Relaxed structures from a DFT study of an ordered monolayer of the alcohol C8H18O (R-OH → RO* + ½ H2, R = octyl) on bare Ru(0001)

They can include metastable forms, forms that only their symmetry keeps from distorting, and reference structures, such as a clean host or a free molecule. Many lattices were held, and may come from another functional. Learned potentials proposed many of the starting structures, and made any amorphous part.

A slab (8 C, 17 H, 1 O and 12 Ru atoms), relaxed in rev-vdW-DF2 with the first 6 atoms held:
38
Lattice="-4.0455 -2.3357 0 0 -4.6713 0 0 0 36" pbc="T T F"
Ru -2.697 -3.114 1
Ru 0 -3.114 1
Ru -1.349 -0.779 1
Ru -1.349 -3.893 3.126
Ru -2.697 -1.557 3.126
Ru 0 -1.557 3.126
Ru -2.697 -3.109 5.268
Ru -0.006 -3.118 5.269
Ru -1.338 -0.785 5.273
Ru -2.699 -6.193 7.344
Ru -4.028 -3.905 7.347
Ru -1.382 -3.909 7.342
O -2.662 -4.691 8.904
C -2.405 -4.828 10.302
H -1.414 -5.31 10.409
H -3.589 -6.601 10.453
H -2.343 -3.813 10.741
C -3.457 -5.656 11.014
H -0.381 -2.791 10.983
H -2.036 -1.768 12.434
C -3.015 -5.921 12.454
H -0.13 -0.704 12.85
H -2.828 -4.954 12.958
C -3.973 -6.732 13.322
H -0.902 -3.876 13.386
H -2.426 -2.785 14.639
C -3.398 -2.261 14.724
H -3.163 -5.94 15.154
H -0.466 -1.695 15.315
C -0.236 -0.686 15.71
H -1.21 -4.842 15.808
H -2.662 -3.681 16.969
C -3.623 -3.148 17.085
H -3.359 -2.138 17.45
H -0.72 -2.534 17.79
C -0.431 -1.526 18.131
H -1.359 -0.968 18.34
H -3.935 -3.974 19.083

A slab (8 C, 17 H, 1 O and 12 Ru atoms), relaxed in rev-vdW-DF2 with the first 6 atoms held:
38
Lattice="-4.0455 -2.3357 0 0 -4.6713 0 0 0 36" pbc="T T F"
Ru -2.697 -3.114 1
Ru 0 -3.114 1
Ru -1.349 -0.779 1
Ru -1.349 -3.893 3.126
Ru -2.697 -1.557 3.126
Ru 0 -1.557 3.126
Ru -2.694 -3.115 5.227
Ru -4.043 -5.449 5.285
Ru -1.346 -0.781 5.284
Ru -4.021 -3.878 7.34
Ru -1.373 -3.881 7.337
Ru -2.695 -1.591 7.335
O -2.622 -3.079 8.895
C -2.317 -2.903 10.29
H -1.329 -3.364 10.477
H -2.22 -1.818 10.478
H -3.464 -4.584 11.005
H -0.297 -0.703 11.01
C -3.359 -3.503 11.215
C -2.94 -3.269 12.668
H -1.932 -3.703 12.821
H -2.821 -2.18 12.834
H -4.005 -4.919 13.593
H -0.843 -1.05 13.615
C -3.88 -3.827 13.734
C -3.355 -3.547 15.141
H -2.336 -3.971 15.235
H -3.233 -2.452 15.266
H -0.305 -2.844 16.164
H -1.199 -1.32 16.202
C -0.18 -1.749 16.276
H -2.624 -4.21 17.718
C -3.64 -3.777 17.655
H -3.502 -2.683 17.749
H -0.568 -3.051 18.764
C -0.447 -1.956 18.813
H -1.458 -1.514 18.793
H -4.04 -4.047 19.786

A slab (8 C, 17 H, 1 O and 12 Ru atoms), relaxed in rev-vdW-DF2 with the first 6 atoms held:
38
Lattice="-4.0455 -2.3357 0 0 -4.6713 0 0 0 36" pbc="T T F"
Ru -2.697 -3.114 1
Ru 0 -3.114 1
Ru -1.349 -0.779 1
Ru -1.349 -3.893 3.126
Ru -2.697 -1.557 3.126
Ru 0 -1.557 3.126
Ru -4.043 -5.449 5.273
Ru -2.692 -3.119 5.276
Ru -1.341 -0.777 5.27
Ru -2.683 -1.577 7.327
Ru -0.009 -1.565 7.31
Ru -1.359 -3.916 7.389
H -2.392 -6.051 9.301
O -1.311 -4.215 9.367
C -2.274 -5.063 9.912
H -3.291 -4.6 9.916
H -0.891 -1.367 11.223
C -1.861 -5.518 11.307
H -3.03 -2.654 11.405
H -1.684 -4.607 11.906
H -3.852 -5.9 12.042
C -2.873 -1.741 12.006
H -1.45 -2.626 13.375
C -2.427 -2.109 13.422
H -3.587 -3.92 13.634
H -2.247 -5.853 13.997
H -0.35 -4.801 14.225
C -3.415 -2.979 14.188
H -1.988 -3.827 15.579
C -2.961 -3.299 15.612
H -0.093 -2.752 15.86
H -2.774 -2.356 16.158
C -3.96 -4.14 16.398
H -0.887 -1.279 16.414
H -2.561 -4.986 17.847
C -3.517 -4.434 17.83
H -3.369 -3.501 18.4
H -0.217 -2.706 18.367

A slab (16 C, 34 H, 2 O and 28 Ru atoms), relaxed in rev-vdW-DF2 with the first 14 atoms held:
80
Lattice="-9.4395 2.3357 0 0 -4.6713 0 0 0 36" pbc="T T F"
Ru -5.394 -3.114 1
Ru -2.697 -3.114 1
Ru 0 -3.114 1
Ru -6.742 -0.779 1
Ru -4.045 -0.779 1
Ru -1.349 -0.779 1
Ru -8.091 1.557 1
Ru -1.349 -3.893 3.126
Ru -8.091 -1.557 3.126
Ru -5.394 -1.557 3.126
Ru -2.697 -1.557 3.126
Ru 0 -1.557 3.126
Ru -6.742 0.779 3.126
Ru -4.045 0.779 3.126
Ru -5.389 -3.119 5.258
Ru -2.692 -3.115 5.27
Ru -9.431 -0.789 5.271
Ru -6.754 -0.787 5.258
Ru -4.027 -0.781 5.259
Ru -1.35 -0.773 5.282
Ru -8.083 1.561 5.289
Ru -8.108 -1.558 7.336
Ru -5.402 -1.523 7.319
Ru -4.069 0.746 7.324
Ru -9.39 0.795 7.318
Ru -1.353 -3.847 7.391
Ru -2.66 -1.611 7.363
Ru -6.729 0.767 7.357
O -5.344 -0.067 8.895
O -2.066 -2.659 9.1
H -0.231 -1.675 9.524
C -1.186 -2.009 10.026
H -6.369 -2.153 10.114
C -5.195 -0.369 10.293
H -1.686 -1.087 10.385
H -4.215 -0.871 10.418
H -7.284 -0.742 10.67
H -0.342 -3.832 10.779
C -6.317 -1.27 10.783
H -5.173 0.588 10.847
C -0.839 -2.928 11.183
H -2.789 -3.833 11.357
H -0.096 -2.411 11.822
C -2.067 -3.31 12.009
H -7.294 1.15 12.086
C -6.107 -1.715 12.232
H -2.576 -2.385 12.349
H -5.13 -2.232 12.317
H -8.185 -2.12 12.685
C -7.211 -2.639 12.75
H -6.039 -0.829 12.891
H -1.214 -0.423 12.888
C -1.737 -4.177 13.222
H -3.681 -0.434 13.37
H -1.021 -3.641 13.876
C -2.974 0.107 14.029
H -8.186 -0.214 14.115
C -6.97 1.579 14.191
H -5.999 1.048 14.25
H -3.503 -3.645 14.35
H -9.04 1.216 14.704
H -6.865 -2.201 14.838
C -8.072 0.683 14.756
H -2.121 -1.663 14.935
H -4.593 -1.724 15.343
C -2.669 -0.755 15.253
H -1.982 -0.207 15.929
C -3.923 -1.166 16.023
H -9.119 -1.5 16.168
H -6.862 -0.32 16.24
C -7.811 0.246 16.198
H -4.479 -0.257 16.32
H -0.448 -2.364 16.805
C -8.944 -0.598 16.779
H -7.656 1.144 16.826
H -3.058 -2.919 16.993
C -3.624 -2.011 17.261
H -4.548 -2.33 17.769
H -8.723 -0.927 17.807
H -3.018 -1.446 17.989

A slab (16 C, 34 H, 2 O and 28 Ru atoms), relaxed in rev-vdW-DF2 with the first 14 atoms held:
80
Lattice="-9.4395 2.3357 0 0 -4.6713 0 0 0 36" pbc="T T F"
Ru -5.394 -3.114 1
Ru -2.697 -3.114 1
Ru 0 -3.114 1
Ru -6.742 -0.779 1
Ru -4.045 -0.779 1
Ru -1.349 -0.779 1
Ru -8.091 1.557 1
Ru -1.349 -3.893 3.126
Ru -8.091 -1.557 3.126
Ru -5.394 -1.557 3.126
Ru -2.697 -1.557 3.126
Ru 0 -1.557 3.126
Ru -6.742 0.779 3.126
Ru -4.045 0.779 3.126
Ru -5.403 -3.111 5.273
Ru -2.694 -3.116 5.271
Ru 0.001 -3.113 5.254
Ru -6.737 -0.779 5.265
Ru -4.037 -0.789 5.27
Ru -1.341 -0.782 5.274
Ru -8.09 1.556 5.289
Ru -8.089 -1.59 7.311
Ru -2.71 -1.528 7.313
Ru -4.018 0.812 7.308
Ru -1.354 -3.855 7.37
Ru -0.016 -1.627 7.366
Ru -5.394 -1.499 7.375
Ru -6.716 0.722 7.362
O -0.751 -2.732 9.095
O -6.011 -0.355 9.102
H -4.365 1.002 9.319
H -8.444 -1.595 9.365
C -9.299 -1.112 9.948
C -5.077 0.339 9.923
H -3.568 -1.177 10.161
H -0.413 -4.306 10.38
H -5.646 1.077 10.528
H -8.049 0.525 10.563
C -4.22 -0.548 10.802
C -8.667 -0.262 11.034
H -2.731 -3.684 11.14
H -7.077 -1.687 11.341
H -4.867 -1.233 11.38
H -0.028 -2.096 11.608
C -3.377 0.317 11.743
C -7.821 -1.144 11.957
H -1.772 -1.073 12.146
H -4.05 0.981 12.323
H -8.468 -1.92 12.412
H -6.435 0.383 12.626
C -2.517 -0.486 12.717
C -7.102 -0.382 13.068
H -1.19 -3.522 13.234
H -3.15 -1.228 13.241
H -5.552 -1.862 13.388
H -7.843 0.179 13.67
C -1.812 0.393 13.75
C -6.293 -1.297 13.989
H -0.169 -0.949 14.175
H -2.574 -3.704 14.314
H -6.964 -2.06 14.429
C -0.948 -0.394 14.735
H -4.93 0.241 14.669
C -5.568 -0.55 15.108
H -1.567 -1.166 15.232
H -9.097 -1.088 15.297
H -3.971 -1.982 15.357
H -6.311 -0.024 15.739
C -0.282 -4.189 15.796
C -4.711 -1.457 15.991
H -1.062 -3.629 16.345
H -8.076 1.463 16.262
H -5.347 -2.248 16.43
H -3.348 0.098 16.69
C -8.872 2.02 16.784
C -3.987 -0.7 17.104
H -0.047 -1.052 17.329
H -8.39 -1.998 17.528
H -3.346 -1.369 17.701
H -4.706 -0.225 17.792

A slab (16 C, 34 H, 2 O and 28 Ru atoms), relaxed in rev-vdW-DF2 with the first 14 atoms held:
80
Lattice="-9.4395 2.3357 0 0 -4.6713 0 0 0 36" pbc="T T F"
Ru -5.394 -3.114 1
Ru -2.697 -3.114 1
Ru 0 -3.114 1
Ru -6.742 -0.779 1
Ru -4.045 -0.779 1
Ru -1.349 -0.779 1
Ru -8.091 1.557 1
Ru -1.349 -3.893 3.126
Ru -8.091 -1.557 3.126
Ru -5.394 -1.557 3.126
Ru -2.697 -1.557 3.126
Ru 0 -1.557 3.126
Ru -6.742 0.779 3.126
Ru -4.045 0.779 3.126
Ru -5.389 -3.12 5.258
Ru -2.693 -3.116 5.27
Ru -9.431 -0.791 5.272
Ru -6.756 -0.788 5.258
Ru -4.027 -0.782 5.259
Ru -1.351 -0.774 5.281
Ru -8.083 1.561 5.29
Ru -8.107 -1.559 7.337
Ru -5.402 -1.523 7.318
Ru -4.069 0.743 7.324
Ru -9.39 0.794 7.319
Ru -1.353 -3.846 7.389
Ru -2.661 -1.611 7.361
Ru -6.729 0.764 7.357
O -5.343 -0.073 8.899
O -2.06 -2.667 9.094
H -0.226 -1.676 9.51
C -1.175 -2.021 10.017
H -6.334 -2.19 10.099
C -5.191 -0.388 10.294
H -1.676 -1.106 10.387
H -4.203 -0.877 10.415
H -0.315 -3.846 10.744
H -7.275 -0.795 10.652
C -6.301 -1.309 10.772
H -5.182 0.563 10.858
C -0.816 -2.951 11.161
H -2.762 -3.864 11.325
H -0.074 -2.437 11.804
C -2.041 -3.346 11.984
H -7.273 1.1 12.057
C -6.101 -1.757 12.221
H -2.552 -2.426 12.331
H -5.121 -2.268 12.314
H -8.181 -2.179 12.649
C -7.203 -2.691 12.724
H -1.195 -0.47 12.848
H -6.045 -0.873 12.885
C -1.715 -4.225 13.189
H -3.665 -0.472 13.328
H -0.998 -3.697 13.848
C -2.955 0.058 13.992
H -8.172 -0.281 14.066
H -6.003 0.999 14.236
C -6.977 1.523 14.166
H -3.478 -3.694 14.322
H -9.053 1.137 14.642
C -8.079 0.615 14.71
H -6.887 -2.259 14.818
H -2.12 -1.73 14.879
C -2.651 -0.815 15.208
H -4.588 -1.759 15.322
H -1.948 -0.282 15.878
C -3.901 -1.211 15.993
H -9.096 -1.606 16.095
H -6.879 -0.365 16.218
C -7.841 0.177 16.156
H -4.44 -0.296 16.3
H -0.486 -2.49 16.701
C -8.967 -0.697 16.707
H -7.724 1.075 16.791
H -3.057 -2.985 16.945
C -3.592 -2.062 17.224
H -8.768 -1.016 17.742
H -4.51 -2.355 17.757
H -2.954 -1.512 17.935

A slab (8 C, 17 H, 1 O and 16 Ru atoms), relaxed in rev-vdW-DF2 with the first 8 atoms held:
42
Lattice="2.697 4.6713 0 -2.697 4.6713 0 0 0 36" pbc="T T F"
Ru 0 1.557 1
Ru -1.348 3.893 1
Ru 1.348 3.893 1
Ru 0 6.228 1
Ru 0 3.114 3.126
Ru -1.349 5.45 3.126
Ru 1.348 5.45 3.126
Ru 0 7.786 3.126
Ru -0.007 1.564 5.263
Ru -1.348 3.889 5.263
Ru 1.352 3.894 5.261
Ru 0.013 6.234 5.293
Ru -0.019 3.113 7.304
Ru -1.33 5.47 7.303
Ru 1.383 5.395 7.373
Ru -0.023 7.84 7.362
O 2.043 4.257 9.104
H -1.679 5.53 9.432
H -0.951 3.203 9.858
C -2.369 4.807 9.981
H -0.196 0.766 10.727
C -1.511 3.75 10.65
H 0.077 5.129 11.143
H 0.53 7.677 11.139
H 1.012 2.866 11.515
C -0.537 4.362 11.656
C 0.387 3.329 12.302
H -1.105 4.891 12.445
H -0.223 2.51 12.735
H 1.885 4.742 12.969
H 0.159 7.113 13.307
C 1.275 3.921 13.397
C -0.501 7.574 14.067
H 0.635 4.393 14.168
H -1.109 6.745 14.479
H -1.747 4.339 14.776
H -0.731 2.031 15.086
C 0.355 8.171 15.184
C -1.41 2.476 15.832
H -0.306 8.614 15.952
H 0.712 6.321 16.285
H -0.792 2.927 16.624

A slab (8 C, 17 H, 1 O and 16 Ru atoms), relaxed in rev-vdW-DF2 with the first 8 atoms held:
42
Lattice="-5.394 0 0 0 -4.6713 0 0 0 36" pbc="T T F"
Ru -2.697 -3.114 1
Ru 0 -3.114 1
Ru -4.045 -0.779 1
Ru -1.349 -0.779 1
Ru -4.045 -3.893 3.126
Ru -1.349 -3.893 3.126
Ru -2.697 -1.557 3.126
Ru 0 -1.557 3.126
Ru -2.681 -3.107 5.277
Ru -0.004 -3.119 5.268
Ru -4.038 -0.789 5.261
Ru -1.349 -0.781 5.251
Ru -4.014 -3.877 7.303
Ru -2.704 -1.568 7.314
Ru -1.328 -3.945 7.371
Ru -0.013 -1.509 7.361
O -0.653 -0.408 9.091
H -4.36 -3.805 9.368
C -5.079 -4.478 9.948
H -3.686 -1.438 10.001
H -0.218 -3.776 10.622
C -4.242 -0.804 10.725
H -2.639 -4.068 11.046
H -4.907 -1.476 11.299
H -1.739 -1.61 11.728
C -3.264 -0.083 11.651
H -3.831 -4.116 12.358
C -2.354 -1.025 12.44
H -0.839 -4.211 12.874
H -2.97 -1.762 12.991
C -1.454 -0.279 13.425
H -5.28 -1.769 13.577
H -2.089 -4.356 14.113
C -0.54 -1.182 14.251
H -4.467 -4.329 14.7
H -1.152 -1.924 14.799
C -5.071 -0.405 15.247
H -3.465 -1.871 15.432
H -0.339 -4.496 15.919
C -4.155 -1.302 16.078
H -4.741 -2.033 16.66
H -3.545 -0.718 16.786

A slab (8 C, 17 H, 1 O and 16 Ru atoms), relaxed in rev-vdW-DF2 with the first 8 atoms held:
42
Lattice="2.697 4.6713 0 -2.697 4.6713 0 0 0 36" pbc="T T F"
Ru 0 1.557 1
Ru -1.348 3.893 1
Ru 1.348 3.893 1
Ru 0 6.228 1
Ru 0 3.114 3.126
Ru -1.349 5.45 3.126
Ru 1.348 5.45 3.126
Ru 0 7.786 3.126
Ru 0 1.557 5.312
Ru -1.355 3.891 5.26
Ru 1.353 3.892 5.258
Ru -0.001 6.236 5.263
Ru 0.002 3.162 7.336
Ru -1.324 5.431 7.347
Ru 1.324 5.441 7.347
Ru 0 7.787 7.316
O -0.004 4.644 8.913
H 1.798 3.254 10.046
C -0.005 4.376 10.322
H -0.746 3.576 10.505
C 1.374 3.949 10.804
H 2.048 4.827 10.832
H -0.347 5.29 10.845
H 0.577 7.018 11.943
H 0.715 2.322 12.055
C 1.318 3.247 12.161
C -0.002 7.559 12.718
H -2.129 3.816 12.923
H 0.778 3.875 12.896
H -0.626 5.773 13.759
H 1.9 5.828 13.776
C -0.069 6.704 13.982
C 1.303 6.347 14.552
H -0.838 2.605 14.786
H -0.663 7.23 14.754
H 0.678 4.544 15.568
H -2.174 4.592 15.618
C 1.232 5.473 15.805
C -0.087 0.452 16.367
H 0.635 5.993 16.577
H 0.465 1.363 16.653
H 2.536 4.482 17.259
